Relaxed structures from a DFT study of an ordered monolayer of the phosphonic acid C10H6F17O3P (R-PO(OH)2 → RPO3H* + ½ H2, R = 1H,1H,2H,2H-perfluorodecyl) on bare TiN(100)

They can include metastable forms, forms that only their symmetry keeps from distorting, and reference structures, such as a clean host or a free molecule. Many lattices were held, and may come from another functional. Learned potentials proposed many of the starting structures, and made any amorphous part.

A slab (20 C, 34 F, 10 H, 24 N, 6 O, 2 P and 24 Ti atoms), relaxed in rev-vdW-DF2 with the first 24 atoms held:
120
Lattice="4.9708 -3.3138 0 4.9708 7.4561 0 0 0 42" pbc="T T F"
N 2.485 -1.657 1
Ti 4.556 -1.243 1
N 0 0 1
Ti 2.071 0.414 1
N 4.142 0.828 1
Ti 6.213 1.243 1
N 1.657 2.485 1
Ti 3.728 2.9 1
N 5.799 3.314 1
Ti 7.87 3.728 1
N 3.314 4.971 1
Ti 5.385 5.385 1
Ti 2.485 -1.657 3.112
N 4.556 -1.243 3.112
Ti 0 0 3.112
N 2.071 0.414 3.112
Ti 4.142 0.828 3.112
N 6.213 1.243 3.112
Ti 1.657 2.485 3.112
N 3.728 2.9 3.112
Ti 5.799 3.314 3.112
N 7.87 3.728 3.112
Ti 3.314 4.971 3.112
N 5.385 5.385 3.112
Ti 4.576 -1.256 5.237
Ti 2.05 0.427 5.223
N 4.145 0.831 5.244
Ti 6.234 1.248 5.246
Ti 3.725 2.92 5.241
Ti 7.875 3.709 5.236
Ti 5.363 5.381 5.243
N 7.454 5.797 5.239
N 8.284 1.657 5.267
N 1.661 2.492 5.25
N 5.799 3.315 5.266
N 9.937 4.137 5.258
Ti 2.488 -1.651 7.225
Ti 4.145 0.826 7.233
N 4.54 -1.231 7.345
N 2.083 0.403 7.306
N 6.194 1.227 7.336
Ti 1.659 2.47 7.346
N 3.733 2.89 7.347
N 7.879 3.751 7.314
Ti 5.786 3.33 7.403
Ti 9.936 4.142 7.377
Ti 3.317 4.969 7.416
N 5.393 5.39 7.356
O 8.086 1.765 9.43
O 5.979 3.297 9.437
O 0.138 0.127 9.496
O 1.683 2.212 9.485
O 2.626 -0.007 10.222
H 6.223 0.246 10.249
P 1.276 0.893 10.151
P 6.876 2.312 10.19
O 6.009 1.103 10.749
H 2.513 -0.816 10.763
H 8.139 3.976 11.195
C 7.531 3.164 11.632
H 4.929 -1.399 11.813
C 0.841 1.254 11.862
H 8.233 2.472 12.123
H 2.398 2.78 12.12
H 5.682 4.234 12.149
H 0.521 0.319 12.35
C 6.509 3.698 12.646
C 1.961 1.931 12.669
F 2.473 -1.58 12.874
H 2.768 1.221 12.907
H 6.079 2.876 13.238
C 7.227 4.67 13.566
F 5.328 0.043 13.7
F 8.472 4.184 13.882
C 6.339 -0.867 13.965
F 2.864 4.264 14.266
F 5.457 5.845 14.627
F 5.771 -1.916 14.657
C 2.382 3.15 14.917
C 6.518 5.032 14.914
F 3.428 2.296 15.127
F 3.077 -0.662 15.361
F 6.039 3.872 15.463
C 7.456 5.722 15.971
F 5.749 1.163 16.063
C 6.76 0.278 16.303
F 8.411 4.82 16.331
F 8.339 2.029 16.686
F 6.246 -0.825 16.922
F 0.857 -0.31 16.989
C 7.778 0.942 17.295
C 6.774 6.218 17.296
F 3.784 3.348 17.573
F 3.407 0.477 17.736
F 6.172 5.143 17.889
C 2.817 -0.605 18.326
F 6.182 2.358 18.366
F 3.776 -1.527 18.622
C 7.123 1.414 18.649
F 8.685 3.148 19.125
F 6.515 0.341 19.235
F 1.194 0.769 19.418
C 2.179 -0.134 19.681
C 8.13 2.03 19.682
F 4.144 4.438 19.943
F 3.7 1.664 20.104
F 6.603 6.236 20.309
C 3.196 0.53 20.673
F 6.488 3.34 20.834
F 4.22 -0.333 20.927
C 7.483 2.435 21.052
F 6.954 1.326 21.647
F 9.009 4.216 21.599
F 1.544 1.768 21.918
C 2.599 0.94 22.061
C 8.473 3.074 22.082
F 4.497 5.532 22.4
F 2.215 -0.148 22.764
F 3.563 1.587 22.758
F 7.78 3.368 23.207

A slab (20 C, 34 F, 10 H, 24 N, 6 O, 2 P and 24 Ti atoms), relaxed in rev-vdW-DF2 with the first 24 atoms held:
120
Lattice="4.9708 -3.3138 0 4.9708 7.4561 0 0 0 42" pbc="T T F"
N 2.485 -1.657 1
Ti 4.556 -1.243 1
N 0 0 1
Ti 2.071 0.414 1
N 4.142 0.828 1
Ti 6.213 1.243 1
N 1.657 2.485 1
Ti 3.728 2.9 1
N 5.799 3.314 1
Ti 7.87 3.728 1
N 3.314 4.971 1
Ti 5.385 5.385 1
Ti 2.485 -1.657 3.112
N 4.556 -1.243 3.112
Ti 0 0 3.112
N 2.071 0.414 3.112
Ti 4.142 0.828 3.112
N 6.213 1.243 3.112
Ti 1.657 2.485 3.112
N 3.728 2.9 3.112
Ti 5.799 3.314 3.112
N 7.87 3.728 3.112
Ti 3.314 4.971 3.112
N 5.385 5.385 3.112
Ti 4.578 -1.258 5.237
Ti 2.051 0.428 5.225
N 4.144 0.83 5.24
Ti 6.235 1.246 5.243
Ti 3.721 2.922 5.243
Ti 7.876 3.707 5.236
Ti 5.361 5.382 5.238
N 7.455 5.796 5.239
N 8.283 1.658 5.273
N 1.66 2.491 5.255
N 5.798 3.315 5.261
N 4.968 7.45 5.257
Ti 2.487 -1.659 7.22
Ti 4.144 0.829 7.223
N 4.536 -1.233 7.343
N 2.094 0.403 7.326
N 6.194 1.228 7.328
N 7.878 3.752 7.313
N 5.392 5.388 7.347
Ti 0.006 -0.004 7.378
Ti 8.285 1.664 7.426
Ti 1.655 2.474 7.36
N 3.726 2.892 7.354
Ti 5.78 3.327 7.392
O 5.932 3.256 9.396
O 0.208 0.072 9.46
O 8.097 1.829 9.466
O 1.541 2.31 9.489
P 6.888 2.388 10.217
P 0.866 1.171 10.269
H 6.22 0.343 10.371
H 2.798 -0.094 10.859
O 6.097 1.194 10.905
O 4.739 -1.367 11.149
H 8.094 4.145 11.168
C 2.043 0.457 11.442
C 7.355 3.449 11.596
H 6.448 4.031 11.828
H 3.613 1.922 11.856
H 4.492 -1.782 12.003
H 1.485 -0.288 12.036
C 2.712 1.515 12.343
H 2.027 2.357 12.543
H 3.811 5.474 12.662
C 7.877 2.76 12.859
H 7.112 2.092 13.285
F 4.346 -2.889 13.407
F 4.111 -0.001 13.576
C 3.102 0.94 13.694
C 8.225 3.82 13.883
F 7.191 4.712 14.043
F 4.638 2.699 14.136
F 2.023 0.295 14.263
C 3.588 2.02 14.711
F 2.56 2.909 14.888
F 4.834 5.908 15.131
C 8.642 3.298 15.287
F 7.668 2.44 15.723
F 4.641 -2.045 15.86
F 5.277 0.886 15.937
C 4.064 1.483 16.115
C 8.826 4.418 16.374
F 3.178 0.55 16.57
F 7.59 4.926 16.646
F 4.953 3.612 16.717
C 4.186 2.599 17.218
F 2.933 3.071 17.477
F 5.761 6.8 17.458
C 9.473 3.933 17.718
F 8.72 2.9 18.205
F 5.381 -1.395 18.347
F 6.058 1.62 18.339
C 4.812 2.117 18.579
C 4.591 -2.405 18.82
F 3.339 -1.922 19.053
F 4.02 1.123 19.082
F 5.808 4.194 19.193
C 4.946 3.245 19.666
F 3.726 3.817 19.876
F 1.441 -0.129 19.976
C 5.187 -2.885 20.19
F 9.325 3.624 20.717
F 6.359 -0.905 20.826
F 6.693 2.149 20.885
C 5.482 2.754 21.054
C 5.362 -1.738 21.245
F 4.204 -1.026 21.355
F 4.602 1.854 21.583
F 6.565 4.809 21.711
C 5.678 3.879 22.127
F 4.506 4.485 22.417
F 1.868 0.315 22.67
C 0.762 1.09 22.685
F 4.716 -2.918 23.24
F 6.158 3.304 23.254
F 5.977 -1.135 23.45

A slab (20 C, 34 F, 10 H, 24 N, 6 O, 2 P and 24 Ti atoms), relaxed in rev-vdW-DF2 with the first 24 atoms held:
120
Lattice="4.9708 -3.3138 0 4.9708 7.4561 0 0 0 42" pbc="T T F"
N 2.485 -1.657 1
Ti 4.556 -1.243 1
N 0 0 1
Ti 2.071 0.414 1
N 4.142 0.828 1
Ti 6.213 1.243 1
N 1.657 2.485 1
Ti 3.728 2.9 1
N 5.799 3.314 1
Ti 7.87 3.728 1
N 3.314 4.971 1
Ti 5.385 5.385 1
Ti 2.485 -1.657 3.112
N 4.556 -1.243 3.112
Ti 0 0 3.112
N 2.071 0.414 3.112
Ti 4.142 0.828 3.112
N 6.213 1.243 3.112
Ti 1.657 2.485 3.112
N 3.728 2.9 3.112
Ti 5.799 3.314 3.112
N 7.87 3.728 3.112
Ti 3.314 4.971 3.112
N 5.385 5.385 3.112
Ti 4.541 -1.231 5.245
N 6.628 -0.822 5.238
Ti 2.084 0.402 5.207
Ti 6.206 1.264 5.244
Ti 3.75 2.905 5.246
Ti 7.86 3.719 5.247
Ti 5.39 5.368 5.249
N 7.455 5.79 5.24
N 4.97 7.454 5.246
N 4.143 0.835 5.272
N 5.803 3.313 5.277
N 3.316 4.969 5.259
Ti 6.615 -0.808 7.227
N 2.06 0.416 7.244
Ti 0.026 0.022 7.265
N 6.193 1.223 7.336
N 7.896 3.737 7.339
N 5.391 5.389 7.348
Ti 7.464 5.783 7.322
N 4.569 -1.237 7.36
Ti 4.103 0.835 7.392
N 3.724 2.897 7.351
Ti 5.806 3.296 7.434
Ti 3.346 4.957 7.38
O 2.455 -1.5 9.449
O 8.173 1.636 9.397
O 3.408 0.882 9.543
O 6.073 3.169 9.521
O 0.839 0.458 9.707
P 2.346 -0.079 10.04
H 0.075 0.014 10.188
P 7.341 2.643 10.188
H 7.926 4.756 10.156
O 8.31 3.881 10.561
H 3.588 3.689 11.454
H 4.203 -1.387 11.605
H 6.159 1.151 11.593
C 2.35 -0.231 11.838
C 6.995 1.847 11.773
H 1.519 -0.914 12.088
C 3.277 4.4 12.239
H 2.11 0.747 12.278
C 3.686 -0.779 12.365
H 4.124 5.086 12.403
H 6.661 2.605 12.497
H 4.369 0.043 12.63
F 1.911 2.855 13.43
F 7.482 4.87 13.437
C 3.094 3.571 13.495
C 3.565 -1.695 13.575
F 4.117 2.633 13.567
F 4.717 -2.449 13.673
F 2.311 -0.076 14.757
C 3.117 4.372 14.837
F 4.224 5.179 14.809
C 3.361 -0.941 14.92
F 6.974 1.857 14.868
F 4.493 -0.207 15.159
F 2.243 2.516 16.063
F 8.784 4.483 16.103
F 6.709 5.27 16.144
C 3.06 -1.839 16.17
F 4.416 2.946 16.229
C 3.175 3.509 16.151
F 3.01 0.189 17.429
F 6.556 1.4 17.439
C 3.372 -1.121 17.529
C 2.892 4.322 17.467
F 3.697 5.425 17.473
F 4.717 -1.195 17.752
F 7.562 4.358 18.629
C 2.618 -1.74 18.759
F 2.347 2.44 18.833
F 4.456 3.15 18.838
C 3.151 3.543 18.806
F 6.307 6.186 18.764
F 6.637 1.688 20.02
C 3.297 -1.39 20.129
F 3.674 -0.076 20.114
C 7.845 1.063 20.113
F 3.85 5.326 20.239
F 4.41 -2.169 20.271
F 6.694 4.638 21.224
F 1.444 -0.619 21.421
F 6.66 -0.523 21.449
F 3.904 2.633 21.419
C 2.852 3.503 21.418
C 7.338 5.836 21.366
C 3.112 -1.646 22.74
C 2.93 4.329 22.745
F 6.974 2.002 22.753
F 3.886 -0.545 22.88
F 8.855 4.709 22.858
F 4.153 4.872 22.914
F 7.163 5.796 23.732
F 2.684 3.498 23.785

A slab (20 C, 34 F, 10 H, 24 N, 6 O, 2 P and 24 Ti atoms), relaxed in rev-vdW-DF2 with the first 24 atoms held:
120
Lattice="7.4561 5.7992 0 -4.9708 3.3138 0 0 0 42" pbc="T T F"
N 0 0 1
N -2.485 1.657 1
Ti -0.414 2.071 1
N 1.657 2.485 1
Ti 3.728 2.9 1
Ti -2.9 3.728 1
N -0.828 4.142 1
Ti 1.243 4.557 1
N 3.314 4.971 1
Ti 5.385 5.385 1
N 0.829 6.628 1
Ti 2.9 7.042 1
Ti 0 0 3.112
Ti -2.485 1.657 3.112
N -0.414 2.071 3.112
Ti 1.657 2.485 3.112
N 3.728 2.9 3.112
N -2.9 3.728 3.112
Ti -0.828 4.142 3.112
N 1.243 4.557 3.112
Ti 3.314 4.971 3.112
N 5.385 5.385 3.112
Ti 0.829 6.628 3.112
N 2.9 7.042 3.112
Ti -0.438 2.085 5.221
N 1.657 2.487 5.238
Ti -2.878 3.713 5.218
N -0.823 4.15 5.248
Ti 1.242 4.578 5.236
Ti 5.365 5.376 5.232
N 7.455 5.798 5.239
Ti -1.222 6.22 5.232
Ti 2.903 7.021 5.227
N 3.311 4.964 5.265
N 0.833 6.633 5.267
N 4.966 7.448 5.254
Ti -0.006 0.004 7.222
Ti 1.658 2.487 7.218
N -0.399 2.058 7.337
N -2.918 3.746 7.315
Ti -0.842 4.133 7.336
N 1.239 4.532 7.328
N 2.903 7.061 7.298
Ti -2.49 1.659 7.366
N 3.719 2.896 7.352
Ti 3.341 4.971 7.409
N 5.399 5.387 7.357
Ti 0.826 6.622 7.411
O -2.532 1.876 9.434
O 3.257 5.141 9.441
O 1.013 6.454 9.433
O -0.967 3.96 9.491
P -1.996 3.063 10.206
H 0.358 4.105 10.183
P 1.992 5.547 10.191
O -3.262 3.989 10.585
O 1.256 4.214 10.672
H 1.966 1.581 10.866
H -0.396 1.771 11.309
H 2.976 7.302 11.416
C -1.251 2.351 11.697
C 2.405 6.409 11.719
H 0.419 7.328 11.86
H -1.975 1.602 12.051
H 3.065 5.768 12.326
C 1.145 6.811 12.512
H -0.031 3.964 12.56
C -0.767 3.212 12.875
H 0.649 5.929 12.941
F -2.228 5.122 13.002
F 7.018 5.589 13.097
F -3.027 3.11 13.536
H -0.263 2.543 13.59
C -1.91 3.895 13.6
C 1.542 7.739 13.641
F 4.24 4.181 14.366
F 5.1 6.206 14.426
F 2.55 7.142 14.374
C 5.378 4.884 14.647
C -1.658 4.171 15.107
F -0.47 4.839 15.227
F 0.958 1.292 15.374
F 2.333 2.996 15.539
F -1.517 2.957 15.714
C -2.792 4.994 15.845
C 5.743 4.72 16.169
F 1.988 8.612 16.372
F 0.857 6.704 16.463
F 3.481 4.969 16.897
F 4.797 6.746 16.983
C 4.744 5.398 17.172
C -2.78 4.815 17.408
F -3.096 3.524 17.7
F -0.084 2.044 17.837
F -1.505 5.068 17.831
F 1.367 3.717 17.863
C 1.178 2.412 18.202
C 5.067 5.108 18.688
F 6.373 5.428 18.922
F -0.078 7.093 18.939
F 2.863 5.564 19.465
F 4.303 7.245 19.484
C 4.164 5.906 19.698
C 1.289 2.291 19.768
F 1.071 0.993 20.129
F 2.552 2.642 20.149
F -0.995 2.818 20.242
F 0.449 4.499 20.218
C 0.277 3.191 20.561
C 4.482 5.637 21.21
F 4.198 4.339 21.51
F 5.806 5.861 21.451
F 2.35 6.483 21.962
C 0.405 3.116 22.121
F 4.081 7.829 22.126
C 3.678 6.543 22.206
F 1.605 3.579 22.534
F 0.247 1.854 22.573
F -0.565 3.894 22.658
F 3.908 6.099 23.463

A slab (20 C, 34 F, 10 H, 28 N, 6 O, 2 P and 28 Ti atoms), relaxed in rev-vdW-DF2 with the first 28 atoms held:
128
Lattice="-5.7992 7.4561 0 -5.7992 -3.3138 0 0 0 42" pbc="T T F"
Ti -6.214 -1.243 1
N -4.142 -0.829 1
Ti -2.071 -0.414 1
N 0 0 1
N -6.628 0.828 1
Ti -4.557 1.243 1
N -2.485 1.657 1
N -9.113 2.485 1
Ti -7.042 2.9 1
N -4.971 3.314 1
Ti -2.9 3.728 1
Ti -9.527 4.556 1
N -7.456 4.971 1
Ti -5.385 5.385 1
N -6.214 -1.243 3.112
Ti -4.142 -0.829 3.112
N -2.071 -0.414 3.112
Ti 0 0 3.112
Ti -6.628 0.828 3.112
N -4.557 1.243 3.112
Ti -2.485 1.657 3.112
Ti -9.113 2.485 3.112
N -7.042 2.9 3.112
Ti -4.971 3.314 3.112
N -2.9 3.728 3.112
N -9.527 4.557 3.112
Ti -7.456 4.971 3.112
N -5.385 5.385 3.112
N -5.798 -3.312 5.246
Ti -6.191 -1.227 5.226
Ti -2.088 -0.433 5.216
Ti -8.682 0.433 5.215
Ti -4.577 1.226 5.225
N -2.484 1.657 5.238
Ti -7.061 2.898 5.239
N -4.971 3.311 5.245
Ti -9.507 4.561 5.24
Ti -5.385 5.384 5.235
N -4.141 -0.83 5.261
N -6.629 0.831 5.261
N -9.119 2.488 5.259
N -7.45 4.969 5.26
Ti -2.485 1.657 7.22
Ti -4.978 3.311 7.233
Ti -11.592 4.144 7.235
N -2.051 -0.391 7.311
N -7.031 2.908 7.342
N -2.918 3.704 7.308
N -9.539 4.548 7.341
N -6.217 -1.257 7.357
Ti -4.148 -0.806 7.393
Ti -6.622 0.807 7.393
N -4.552 1.258 7.357
Ti -9.111 2.465 7.366
Ti -7.457 4.989 7.371
N -5.385 5.385 7.37
O -3.902 -0.771 9.429
O -6.861 0.779 9.425
O -8.953 2.309 9.48
O -7.626 5.123 9.479
P -7.706 1.756 10.231
H -9.542 3.594 10.172
H -7.03 3.844 10.245
P -8.877 5.678 10.22
O -6.829 2.973 10.733
O -9.786 4.457 10.665
H -1.605 -0.339 11.316
H -3.228 3.484 11.34
C -2.426 -0.972 11.7
C -8.3 0.915 11.711
H -3.969 0.574 11.862
H -7.461 0.365 12.164
H -9.491 2.698 12.219
H -7.751 5.714 12.331
C -3.369 -0.08 12.518
F -5.378 -1.375 12.662
C -8.957 1.874 12.719
F -5.173 3.926 12.785
H -2.759 0.565 13.17
C -4.331 -0.855 13.405
H -8.195 2.327 13.372
C -4.174 4.463 13.576
F -5.613 1.066 13.907
F -5.528 6.375 13.923
F -3.696 -1.922 14.009
F -3.583 3.407 14.244
C -4.936 0.043 14.532
C -4.856 5.399 14.623
F -6.933 -1.22 14.85
F -6.882 4.169 14.878
F -3.894 0.578 15.238
F -9.663 2.681 15.351
C -5.903 -0.653 15.55
C -5.868 4.723 15.613
F -1.404 -0.792 16.001
F -7.206 1.301 15.997
F -5.212 -1.639 16.193
F -5.216 3.73 16.285
C -6.504 0.318 16.636
C -6.5 5.703 16.671
F -2.691 2.358 16.998
F -8.491 4.438 17.01
F -5.473 0.885 17.323
F -5.491 6.296 17.37
C -7.46 -0.376 17.675
C -7.467 5.012 17.702
F -2.982 -0.492 18.129
F -8.772 1.579 18.112
F -6.755 -1.346 18.33
F -6.775 4.037 18.366
C -8.065 0.6 18.752
C -8.078 5.986 18.774
F -4.277 2.667 19.114
F -10.081 4.724 19.123
F -7.045 1.177 19.452
F -7.064 6.565 19.483
C -3.226 3.223 19.78
C -9.043 5.293 19.797
F -4.573 -0.215 20.301
F -4.539 5.177 20.304
F -2.548 2.24 20.445
F -8.362 4.319 20.474
C -3.862 -1.21 20.874
C -3.828 4.176 20.867
F -8.657 1.394 21.643
F -4.695 -1.94 21.653
F -2.902 -0.672 21.658
F -4.658 3.448 21.651

A slab (20 C, 34 F, 10 H, 28 N, 6 O, 2 P and 28 Ti atoms), relaxed in rev-vdW-DF2 with the first 28 atoms held:
128
Lattice="-5.7992 7.4561 0 -5.7992 -3.3138 0 0 0 42" pbc="T T F"
Ti -6.214 -1.243 1
N -4.142 -0.829 1
Ti -2.071 -0.414 1
N 0 0 1
N -6.628 0.828 1
Ti -4.557 1.243 1
N -2.485 1.657 1
N -9.113 2.485 1
Ti -7.042 2.9 1
N -4.971 3.314 1
Ti -2.9 3.728 1
Ti -9.527 4.556 1
N -7.456 4.971 1
Ti -5.385 5.385 1
N -6.214 -1.243 3.112
Ti -4.142 -0.829 3.112
N -2.071 -0.414 3.112
Ti 0 0 3.112
Ti -6.628 0.828 3.112
N -4.557 1.243 3.112
Ti -2.485 1.657 3.112
Ti -9.113 2.485 3.112
N -7.042 2.9 3.112
Ti -4.971 3.314 3.112
N -2.9 3.728 3.112
N -9.527 4.557 3.112
Ti -7.456 4.971 3.112
N -5.385 5.385 3.112
Ti -6.234 -1.245 5.224
N -4.148 -0.831 5.241
Ti -2.072 -0.423 5.218
N -6.627 0.835 5.24
Ti -4.533 1.268 5.222
N -2.482 1.66 5.249
Ti -7.047 2.915 5.242
Ti -2.917 3.738 5.233
N -11.593 4.138 5.243
Ti -9.508 4.539 5.219
Ti -5.382 5.365 5.243
N -9.114 2.482 5.271
N -4.976 3.313 5.272
N -7.452 4.972 5.261
Ti -4.148 -0.822 7.234
Ti -0.006 0 7.232
Ti -6.633 0.819 7.225
N -2.074 -0.413 7.333
N -8.689 0.423 7.341
N -4.56 1.224 7.304
N -7.028 2.885 7.336
N -9.555 4.57 7.308
N -6.201 -1.241 7.374
Ti -2.462 1.65 7.355
Ti -9.12 2.487 7.411
Ti -4.961 3.299 7.374
Ti -7.458 4.983 7.384
N -5.387 5.389 7.372
O -2.572 1.701 9.421
O -7.676 4.933 9.406
O -9.019 2.7 9.454
O -4.877 2.895 9.614
O -4.545 0.383 10.202
P -3.879 1.863 10.169
P -8.261 3.785 10.226
H -6.238 3.073 10.5
H -5.338 0.312 10.774
H -10.27 4.816 10.845
O -7.083 3.123 11.07
C -9.403 4.479 11.442
H -2.82 3.216 11.741
C -3.415 2.294 11.868
H -8.944 5.374 11.892
H -9.98 2.468 12.07
H -2.714 1.516 12.213
F -6.405 6.784 12.369
H -5.298 3.225 12.531
C -9.827 3.467 12.512
F -5.994 0.704 12.614
C -4.497 2.577 12.919
C -11.144 3.845 13.175
H -9.044 3.381 13.279
F -5.46 -2.246 13.362
C -5.147 1.348 13.522
H -4.022 3.112 13.754
F -4.201 0.422 13.895
F -7.004 2.554 14.361
F -5.233 5.153 14.444
F -7.872 6.237 14.485
C -5.494 6.499 14.58
F -7.489 -0.167 14.722
C -6.006 1.708 14.777
C -6.864 6.623 15.321
F -10.324 3.738 15.373
C -6.67 0.532 15.57
F -5.181 2.379 15.639
F -1.254 0.475 15.662
F -5.684 -0.295 16.005
F -7.297 4.463 16.226
F -8.718 1.5 16.269
C -6.956 5.726 16.616
C -7.556 1.004 16.791
F -3.337 -0.844 16.991
F -2.89 2.269 17.221
F -5.744 5.682 17.233
F -6.918 1.999 17.474
C -2.218 -1.242 17.658
C -7.916 -0.106 17.841
F -9.289 4.243 18.085
F -6.774 -0.698 18.291
F -1.699 -0.179 18.338
F -3.802 4.695 18.719
C -8.425 5.106 18.694
C -8.672 0.462 19.107
F -7.309 4.417 19.078
F -4.643 2.178 19.223
F -4.207 -0.814 19.629
F -7.752 1.081 19.905
C -3.313 -1.785 19.982
C -3.606 2.684 19.952
F -2.723 1.683 20.24
F -10.995 4.182 20.179
F -2.356 -1.245 20.789
C -9.889 4.606 20.824
F -9.094 3.541 21.088
F -5.056 4.213 21.118
C -4.206 3.18 21.31
F -4.892 2.156 21.868
F -4.464 -2.287 21.995
F -3.234 3.563 22.165

A slab (20 C, 34 F, 10 H, 28 N, 6 O, 2 P and 28 Ti atoms), relaxed in rev-vdW-DF2 with the first 28 atoms held:
128
Lattice="-5.7992 7.4561 0 -5.7992 -3.3138 0 0 0 42" pbc="T T F"
Ti -6.214 -1.243 1
N -4.142 -0.829 1
Ti -2.071 -0.414 1
N 0 0 1
N -6.628 0.828 1
Ti -4.557 1.243 1
N -2.485 1.657 1
N -9.113 2.485 1
Ti -7.042 2.9 1
N -4.971 3.314 1
Ti -2.9 3.728 1
Ti -9.527 4.556 1
N -7.456 4.971 1
Ti -5.385 5.385 1
N -6.214 -1.243 3.112
Ti -4.142 -0.829 3.112
N -2.071 -0.414 3.112
Ti 0 0 3.112
Ti -6.628 0.828 3.112
N -4.557 1.243 3.112
Ti -2.485 1.657 3.112
Ti -9.113 2.485 3.112
N -7.042 2.9 3.112
Ti -4.971 3.314 3.112
N -2.9 3.728 3.112
N -9.527 4.557 3.112
Ti -7.456 4.971 3.112
N -5.385 5.385 3.112
Ti -6.197 -1.247 5.233
N -4.136 -0.82 5.237
Ti -2.058 -0.427 5.24
N -6.633 0.827 5.248
Ti -4.567 1.244 5.219
N -2.48 1.655 5.246
N -9.113 2.486 5.24
Ti -7.022 2.908 5.249
Ti -2.91 3.727 5.233
Ti -9.54 4.566 5.202
Ti -5.403 5.385 5.237
N -4.97 3.318 5.259
N -7.462 4.967 5.276
N -5.803 7.453 5.277
Ti -2.471 1.659 7.236
Ti -9.12 2.465 7.229
N -9.533 4.562 7.206
N -6.22 -1.241 7.347
Ti -4.143 -0.799 7.311
Ti -6.633 0.831 7.3
N -4.537 1.24 7.309
N -2.054 -0.404 7.375
N -8.694 0.413 7.374
N -7.067 2.891 7.371
Ti -4.968 3.316 7.372
Ti -11.578 4.136 7.439
Ti -7.49 4.961 7.361
N -5.393 5.378 7.363
O -5.01 3.142 9.45
O -10.982 4.201 9.427
O -4.199 -0.896 9.452
H -5.416 0.105 9.635
O -6.181 0.809 9.613
O -8.363 4.621 9.577
P -9.82 5.083 9.942
H -7.694 3.595 10.229
P -5.833 2.223 10.324
O -7.198 2.794 10.779
H -4.11 1.052 11.414
C -9.96 5.02 11.747
C -4.87 1.771 11.77
H -3.474 3.461 11.761
H -5.011 -1.792 12.032
H -10.249 3.985 11.995
H -2.53 -1.042 12.211
H -7.875 4.695 12.27
C -4.185 2.97 12.446
H -5.529 1.244 12.476
C -8.682 5.409 12.494
H -4.919 3.722 12.776
F -2.552 1.474 13.3
C -3.442 2.469 13.67
F -7.244 0.451 13.784
C -8.925 5.408 13.99
F -4.006 -1.037 14.321
F -9.509 4.221 14.393
F -7.004 6.738 14.388
C -8.421 0.226 14.46
F -9.125 1.395 14.482
F -6.781 4.534 14.505
F -4.343 1.906 14.552
C -7.611 5.589 14.816
C -8.098 -0.199 15.936
F -1.981 1.788 15.942
F -5.741 0.044 16.195
F -6.974 1.89 16.255
C -7.778 5.626 16.375
C -6.92 0.577 16.624
F -2.91 -0.888 16.704
F -3.429 3.312 16.674
F -5.984 7.163 16.745
F -8.228 4.399 16.769
F -5.54 4.989 16.909
C -6.467 5.96 17.17
C -6.979 0.487 18.195
F -5.004 1.825 18.296
F -7.385 -0.768 18.545
F -7.893 1.396 18.645
C -6.663 6.05 18.727
F -4.816 -0.339 18.765
C -5.609 0.764 18.904
F -10.21 3.569 18.86
F -1.562 -0.267 19.012
F -7.379 4.976 19.166
C -5.302 6.083 19.515
F -4.802 4.813 19.562
C -5.75 1.09 20.43
F -6.204 2.368 20.57
F -3.442 1.701 20.654
F -5.617 -2.802 20.943
F -6.653 0.235 20.997
C -5.447 6.616 20.979
C -4.419 0.977 21.244
F -8.872 3.426 21.306
F -4.014 -0.306 21.353
F -6.543 6.045 21.564
C -10.015 3.009 21.896
F -4.115 5.005 22.173
F -4.631 1.465 22.488
F -10.172 3.68 23.06
